Relaxed structures: Pnma Ir2Si(100) on Pnnm In4Se3(100)

2 cells of Ir2Si(100) on 1 of In4Se3(100), with [010] along [001]; the film is strained by +2.7% and +1.0% in the plane and −1.7% along its normal. The learned potential PET-MAD placed the film on the substrate, for up to three pairs of terminations. DFT then relaxed up to 6 Å on each side of the interface, with the rest of the substrate held and the rest of the film rigid, and the same atoms of each slab alone.

The interface (32 In, 40 Ir, 24 Se and 20 Si atoms), relaxed in r2SCAN+rVV10:
116
Lattice="4.0851 0 0 0 15.4445 0 0 0 50.4" pbc="T T F"
In 0.001 13.409 6.808
In 4.079 6.59 8.381
Se 2.028 3.209 8.604
Se 2.044 14.851 8.618
Se 2.03 9.062 8.802
In 4.074 11.01 8.789
In 4.078 1.325 8.907
In 2.036 3.204 11.243
Se 4.08 6.543 11.306
In 2.035 8.256 11.369
Se 4.084 11.859 11.44
Se 4.079 1.42 11.559
In 2.048 14.245 11.651
In 2.043 10.613 12.841
In 2.043 4.832 13.474
In 2.043 1.142 14.462
Se 0 3.529 14.879
In 2.043 7.186 14.937
Se 0 13.946 15.024
Se 0 8.857 15.086
In 2.043 12.189 15.147
Se 2.043 1.134 17.415
In 0 4.466 17.354
Se 2.043 6.223 17.477
Se 2.043 11.251 17.622
In 0 14.908 17.565
In 0 8.864 18.039
In 0 12.554 19.027
In 0 2.89 19.66
In 0 6.58 20.648
In 0 0.536 21.123
Se 2.043 4.193 21.065
Se 2.043 9.221 21.21
In 0 10.978 21.334
Se 2.043 14.31 21.272
In 2.043 3.256 23.54
Se 0 6.588 23.601
Se 0 1.499 23.663
In 2.043 8.259 23.751
Se 0 11.915 23.808
In 2.043 14.302 24.225
In 2.043 10.613 25.214
In 2.043 4.832 25.846
In 2.429 1.172 26.649
In 2.242 12.39 27.267
Se 4.038 3.636 27.371
In 2.041 7.187 27.393
Se 4.068 8.893 27.413
Se 0.212 14.033 27.568
Se 2.795 0.712 29.544
Se 1.996 11.263 29.645
In 3.513 4.596 29.865
In 4.062 9.617 30.141
Se 2.038 6.821 30.165
In 1.026 14.303 30.269
In 1.28 2.288 30.886
Ir 1.353 4.807 31.703
Ir 1.582 12.296 31.821
Ir 3.688 0.348 31.941
Ir 3.26 7.957 31.988
Si 3.572 13.331 32.698
Ir 3.362 2.995 32.829
Ir 3.581 10.672 32.827
Si 3.43 5.613 32.855
Si 1.492 9.274 33.029
Si 1.401 1.602 33.476
Ir 1.367 6.884 33.633
Ir 1.537 14.558 33.563
Ir 1.378 4.054 34.331
Ir 1.501 11.697 34.377
Ir 3.471 0.845 34.544
Ir 3.457 8.577 34.557
Ir 3.519 13.443 35.192
Ir 3.451 5.724 35.272
Si 3.443 3.198 35.427
Si 3.519 10.879 35.412
Si 1.456 14.787 35.938
Si 1.42 7.087 35.98
Ir 1.429 1.872 36.171
Ir 1.423 9.556 36.205
Ir 1.42 4.756 36.904
Ir 1.449 12.495 36.904
Ir 3.477 0.122 37.122
Ir 3.477 7.844 37.122
Ir 3.473 2.986 37.838
Ir 3.473 10.708 37.838
Si 3.48 5.514 38.039
Si 3.48 13.236 38.039
Si 1.434 1.655 38.568
Si 1.434 9.378 38.568
Ir 1.435 6.854 38.767
Ir 1.435 14.576 38.767
Ir 1.433 4.008 39.475
Ir 1.433 11.731 39.475
Ir 3.481 0.863 39.66
Ir 3.481 8.585 39.66
Ir 3.481 5.708 40.478
Ir 3.481 13.43 40.478
Si 3.476 3.226 40.599
Si 3.476 10.948 40.599
Ir 1.438 1.869 41.2
Si 1.441 6.925 41.235
Ir 1.438 9.591 41.2
Si 1.441 14.647 41.235
Ir 1.44 4.551 42.147
Ir 1.44 12.273 42.147
Ir 3.486 0.236 42.226
Ir 3.486 7.958 42.226
Ir 3.48 2.83 42.939
Ir 3.48 10.553 42.939
Si 3.483 5.462 43.21
Si 3.483 13.185 43.21
Si 1.438 1.567 43.59
Ir 1.44 6.869 43.631
Si 1.438 9.29 43.59
Ir 1.44 14.591 43.631

The strained slab of Pnma Ir2Si(100) alone (40 Ir and 20 Si atoms), relaxed in r2SCAN+rVV10:
60
Lattice="4.0851 0 0 0 15.4445 0 0 0 25.6" pbc="T T F"
Ir 3.477 0.378 6.982
Ir 1.435 4.694 7.005
Ir 3.477 8.1 6.982
Ir 1.435 12.416 7.005
Si 1.435 1.623 7.479
Si 1.435 9.345 7.479
Si 3.478 5.74 7.607
Si 3.478 13.462 7.606
Ir 3.478 3.001 7.89
Ir 3.478 10.724 7.89
Ir 1.435 7.02 8.509
Ir 1.435 14.742 8.509
Ir 1.435 3.954 9.412
Ir 1.435 11.676 9.412
Ir 3.477 0.809 9.515
Ir 3.477 8.531 9.515
Ir 3.478 5.756 10.12
Ir 3.478 13.478 10.12
Si 3.478 3.085 10.375
Si 3.478 10.808 10.375
Si 1.435 7.106 10.866
Si 1.435 14.829 10.866
Ir 1.434 1.813 11.18
Ir 1.434 9.535 11.18
Ir 1.436 4.788 11.861
Ir 1.436 12.51 11.861
Ir 3.478 0.126 12.085
Ir 3.478 7.849 12.085
Ir 3.474 2.991 12.801
Ir 3.474 10.713 12.801
Si 3.48 5.518 13.002
Si 3.48 13.241 13.002
Si 1.434 1.66 13.531
Si 1.434 9.382 13.531
Ir 1.435 6.858 13.729
Ir 1.435 14.581 13.729
Ir 1.434 4.013 14.438
Ir 1.434 11.735 14.438
Ir 3.481 0.868 14.623
Ir 3.481 8.59 14.623
Ir 3.481 5.713 15.441
Ir 3.481 13.435 15.441
Si 3.477 3.231 15.562
Si 3.477 10.953 15.562
Ir 1.438 1.874 16.163
Si 1.441 6.929 16.198
Ir 1.438 9.596 16.163
Si 1.441 14.652 16.198
Ir 1.441 4.556 17.11
Ir 1.441 12.278 17.11
Ir 3.486 0.241 17.189
Ir 3.486 7.963 17.189
Ir 3.481 2.835 17.902
Ir 3.481 10.557 17.902
Si 3.483 5.467 18.172
Si 3.483 13.189 18.172
Si 1.439 1.572 18.553
Ir 1.441 6.874 18.594
Si 1.439 9.294 18.553
Ir 1.441 14.596 18.594

The interface (32 In, 40 Ir, 24 Se and 20 Si atoms), relaxed in r2SCAN+rVV10:
116
Lattice="4.0851 0 0 0 15.4445 0 0 0 50.4" pbc="T T F"
Se 0.017 1.39 7.025
Se 3.998 6.529 7.464
Se 4.065 11.855 7.518
In 2.03 2.575 8.112
In 1.953 8.13 8.11
In 2.807 14.406 8.307
In 2.02 10.866 8.857
In 2.531 5.054 9.359
In 2.159 1.52 10.917
Se 0.1 3.612 11.168
In 2.009 7.137 11.22
Se 0.01 13.979 11.277
Se 4.075 8.81 11.386
In 2.043 12.162 11.355
In 0 4.466 13.606
Se 2.043 1.134 13.668
Se 2.043 6.223 13.729
In 0 14.908 13.817
Se 2.043 11.251 13.875
In 0 8.864 14.292
In 0 12.554 15.28
In 0 2.89 15.912
In 0 6.58 16.901
Se 2.043 4.193 17.317
In 0 0.536 17.375
Se 2.043 9.221 17.463
Se 2.043 14.31 17.524
In 0 10.978 17.586
In 2.043 3.256 19.792
Se 0 1.499 19.916
Se 0 6.588 19.854
In 2.043 8.259 20.003
Se 0 11.915 20.061
In 2.043 14.302 20.478
In 2.043 10.613 21.466
In 2.043 4.832 22.098
In 2.043 1.142 23.087
Se 0 3.529 23.503
In 2.043 7.186 23.561
Se 0 13.946 23.649
Se 0 8.857 23.71
In 2.043 12.189 23.772
In 4.077 4.422 26.001
Se 1.962 1.159 26.057
Se 2.048 6.212 26.124
Se 2.068 11.141 26.174
In 3.993 14.911 26.193
In 0.121 8.717 26.594
In 0.037 12.446 27.513
In 0.095 3.229 28.578
Se 1.541 14.707 29.347
Se 2.442 9.639 29.438
In 3.547 0.848 30.018
Se 2.063 4.42 29.966
In 0.358 7.927 30.047
In 0.656 11.749 30.173
Ir 1.176 6.057 31.671
Ir 2.819 10.57 31.721
Ir 1.138 13.938 31.657
Ir 2.965 2.928 31.78
Si 3.122 12.997 32.539
Ir 3.131 0.174 32.613
Si 3.222 5.277 32.611
Ir 3.222 7.888 32.606
Si 1.075 1.577 32.76
Si 1.105 9.224 33.018
Ir 1.058 3.892 33.425
Ir 0.966 11.683 33.367
Ir 1.118 6.873 34.168
Ir 1.059 14.607 34.2
Ir 3.087 10.002 34.344
Ir 3.138 2.249 34.357
Ir 3.119 5.126 35.019
Ir 3.072 12.833 34.999
Si 3.138 7.682 35.225
Si 3.102 15.416 35.236
Si 1.045 11.493 35.735
Si 1.068 3.767 35.773
Ir 1.065 1.309 36.015
Ir 1.054 9.016 35.995
Ir 1.069 6.083 36.705
Ir 1.048 13.798 36.701
Ir 3.102 3.003 36.925
Ir 3.102 10.725 36.925
Ir 3.098 0.138 37.642
Ir 3.098 7.861 37.642
Si 3.105 5.333 37.842
Si 3.105 13.056 37.842
Si 1.059 1.469 38.371
Si 1.059 9.192 38.371
Ir 1.06 3.993 38.57
Ir 1.06 11.716 38.57
Ir 1.058 6.839 39.278
Ir 1.058 14.561 39.278
Ir 3.106 2.262 39.464
Ir 3.106 9.984 39.464
Ir 3.106 5.139 40.281
Ir 3.106 12.861 40.281
Si 3.101 7.621 40.403
Si 3.101 15.343 40.403
Ir 1.062 1.256 41.003
Si 1.066 3.922 41.039
Ir 1.062 8.978 41.003
Si 1.066 11.645 41.039
Ir 3.111 2.889 42.03
Ir 1.065 6.296 41.951
Ir 3.111 10.611 42.03
Ir 1.065 14.018 41.951
Ir 3.105 0.294 42.742
Ir 3.105 8.017 42.742
Si 3.108 5.385 43.013
Si 3.108 13.107 43.013
Si 1.063 1.557 43.393
Ir 1.065 3.978 43.434
Si 1.063 9.28 43.393
Ir 1.065 11.7 43.434

The interface (32 In, 40 Ir, 24 Se and 20 Si atoms), relaxed in r2SCAN+rVV10:
116
Lattice="4.0851 0 0 0 15.4445 0 0 0 50.4" pbc="T T F"
In 4.083 2.963 6.794
In 0.004 6.456 8.107
In 4.072 0.345 8.491
Se 2.039 4.082 8.594
Se 2.059 9.951 8.646
Se 2.018 13.797 8.778
In 0.016 11.685 9.194
Se 0.003 6.847 10.996
In 2.045 8.531 11.006
Se 4.079 1.472 11.135
In 2.037 3.255 11.083
Se 4.083 12.156 11.756
In 2.038 14.531 11.778
In 2.043 10.613 12.809
In 2.043 4.832 13.441
In 2.043 1.142 14.429
Se 0 3.529 14.846
In 2.043 7.186 14.904
Se 0 13.946 14.992
Se 0 8.857 15.053
In 2.043 12.189 15.115
In 0 4.466 17.321
Se 2.043 1.134 17.383
Se 2.043 6.223 17.445
In 0 14.908 17.532
Se 2.043 11.251 17.59
In 0 8.864 18.007
In 0 12.554 18.995
In 0 2.89 19.627
In 0 6.58 20.616
Se 2.043 4.193 21.032
In 0 0.536 21.09
Se 2.043 9.221 21.178
Se 2.043 14.31 21.239
In 0 10.978 21.301
In 2.043 3.256 23.507
Se 0 1.499 23.631
Se 0 6.588 23.569
In 2.043 8.259 23.718
Se 0 11.915 23.776
In 2.043 14.302 24.193
In 2.043 10.613 25.181
In 2.043 4.832 25.813
In 2.012 1.456 27.042
In 1.914 7.238 27.141
Se 0.017 3.672 27.348
In 2.136 12.497 27.26
Se 3.934 8.88 27.459
Se 0.098 14.236 27.464
Se 1.319 11.01 29.449
Se 2.08 6.213 29.627
In 0.497 14.984 29.996
Se 1.962 1.741 30.14
In 0.007 4.538 30.06
In 3.144 9.195 30.2
In 2.705 12.629 30.961
Ir 2.638 15.207 31.746
Ir 2.51 7.255 31.81
Ir 0.437 10.724 31.889
Ir 0.788 2.944 31.98
Si 0.52 8.3 32.674
Ir 0.511 5.642 32.824
Ir 0.619 13.392 32.836
Si 0.58 0.6 32.87
Si 2.597 4.231 32.98
Ir 2.557 9.547 33.534
Ir 2.666 1.861 33.638
Si 2.634 12.052 33.552
Ir 2.629 14.463 34.349
Ir 2.574 6.662 34.37
Ir 0.581 11.233 34.535
Ir 0.583 3.547 34.557
Ir 0.552 8.415 35.168
Ir 0.59 0.687 35.279
Si 0.547 5.841 35.404
Si 0.58 13.604 35.431
Si 2.604 9.747 35.923
Si 2.624 2.058 35.982
Ir 2.622 4.522 36.206
Ir 2.614 12.277 36.17
Ir 2.611 7.462 36.895
Ir 2.628 15.17 36.912
Ir 0.572 2.808 37.123
Ir 0.572 10.53 37.123
Ir 0.568 5.672 37.839
Ir 0.568 13.395 37.839
Si 0.575 0.478 38.04
Si 0.575 8.2 38.04
Si 2.614 4.342 38.569
Si 2.614 12.064 38.569
Ir 2.615 1.818 38.767
Ir 2.615 9.54 38.767
Ir 2.613 6.695 39.476
Ir 2.613 14.417 39.476
Ir 0.576 3.549 39.661
Ir 0.576 11.272 39.661
Ir 0.576 0.672 40.479
Ir 0.576 8.394 40.479
Si 0.571 5.912 40.6
Si 0.571 13.634 40.6
Si 2.621 1.889 41.236
Ir 2.618 4.555 41.201
Si 2.621 9.611 41.236
Ir 2.618 12.278 41.201
Ir 2.621 7.237 42.148
Ir 2.621 14.959 42.148
Ir 0.581 2.922 42.227
Ir 0.581 10.645 42.227
Ir 0.575 5.516 42.94
Ir 0.575 13.239 42.94
Si 0.578 0.426 43.21
Si 0.578 8.149 43.21
Ir 2.621 1.833 43.632
Si 2.619 4.254 43.591
Ir 2.621 9.555 43.632
Si 2.619 11.976 43.591
